Relaxed surfaces of Zr3Sn (Pm-3m)

Miller indices refer to the conventional cell with roughly a = 4.5 Å. A slab's termination, or an adsorbate's site, needn't be the most stable one. Unless it was free, the lattice is the bulk crystal's, which may come from another functional.

A (311) slab (8 Sn and 24 Zr atoms), relaxed in r2SCAN with the first 12 atoms held:
32
Lattice="6.3184 0 0 3.1592 10.4779 0 0 0 25.7768" pbc="T T F"
Zr 1.58 4.286 11.541
Zr 4.739 4.286 11.541
Zr 3.159 9.525 11.541
Sn 6.318 9.525 11.541
Zr 1.58 1.429 12.888
Zr 4.739 1.429 12.888
Sn 3.159 6.668 12.888
Zr 6.318 6.668 12.888
Zr 3.159 3.81 14.235
Sn 6.318 3.81 14.235
Zr 4.739 9.049 14.235
Zr 7.898 9.049 14.235
Sn 6.318 7.684 7.561
Zr 3.159 7.458 7.743
Sn 3.159 4.757 8.838
Zr 6.318 4.843 8.817
Zr 4.751 9.999 8.944
Zr 7.886 9.999 8.944
Sn 6.318 1.95 10.066
Zr 3.159 1.973 10.141
Zr 4.742 7.137 10.258
Zr 7.895 7.137 10.258
Zr 6.318 0.934 15.515
Sn 3.159 0.955 15.49
Zr 4.713 6.194 15.532
Zr 7.924 6.194 15.532
Zr 1.575 3.268 16.799
Zr 4.744 3.268 16.799
Zr 6.318 8.673 16.869
Sn 3.159 8.468 17.041
Zr 1.612 0.434 17.986
Zr 4.706 0.434 17.986

A (211) slab (7 Sn and 21 Zr atoms), relaxed in r2SCAN with the first 12 atoms held:
28
Lattice="6.3184 0 0 0 7.7385 0 0 0 26.8558" pbc="T T F"
Zr 1.58 2.579 11.148
Zr 4.739 2.579 11.148
Sn 0 5.159 12.06
Zr 3.159 5.159 12.06
Zr 1.58 0 12.972
Zr 4.739 0 12.972
Zr 0 2.579 13.884
Sn 3.159 2.579 13.884
Zr 1.58 5.159 14.796
Zr 4.739 5.159 14.796
Sn 0 0 15.708
Zr 3.159 0 15.708
Zr 1.612 0.107 7.76
Zr 4.707 0.107 7.76
Sn 0 2.657 8.287
Zr 3.159 2.491 8.47
Zr 1.558 5.171 9.374
Zr 4.761 5.171 9.374
Zr 0 0.009 10.275
Sn 3.159 7.727 10.301
Zr 1.588 2.586 16.578
Zr 4.73 2.586 16.578
Zr 0 5.091 17.637
Sn 3.159 5.18 17.591
Zr 1.561 7.734 18.346
Zr 4.757 7.734 18.346
Zr 3.159 2.657 19.128
Sn 0 2.469 19.332

A (311) slab (8 Sn and 24 Zr atoms), relaxed in r2SCAN:
32
Lattice="6.3184 0 0 3.1592 10.4779 0 0 0 24.4297" pbc="T T F"
Sn 6.318 7.815 7.574
Zr 1.523 2.475 7.778
Zr 4.796 2.475 7.778
Zr 3.159 7.629 7.771
Zr 6.318 4.899 8.681
Sn 3.159 4.802 8.783
Zr 4.716 10.121 8.869
Zr 7.921 10.121 8.869
Zr 3.159 1.957 10.293
Sn 6.318 1.956 10.267
Zr 4.732 7.1 10.252
Zr 7.905 7.1 10.252
Zr 1.572 4.349 11.512
Zr 4.746 4.349 11.512
Zr 3.159 9.451 11.47
Sn 6.318 9.538 11.492
Zr 1.572 1.366 12.918
Zr 4.746 1.366 12.918
Sn 3.159 6.655 12.938
Zr 6.318 6.742 12.96
Zr 3.159 3.758 14.136
Sn 6.318 3.759 14.162
Zr 4.746 9.093 14.178
Zr 7.891 9.093 14.178
Sn 3.159 0.914 15.646
Zr 4.762 6.072 15.56
Zr 7.875 6.072 15.56
Zr 6.318 0.817 15.749
Zr 1.523 3.24 16.652
Zr 4.796 3.24 16.652
Zr 6.318 8.564 16.659
Sn 3.159 8.378 16.856
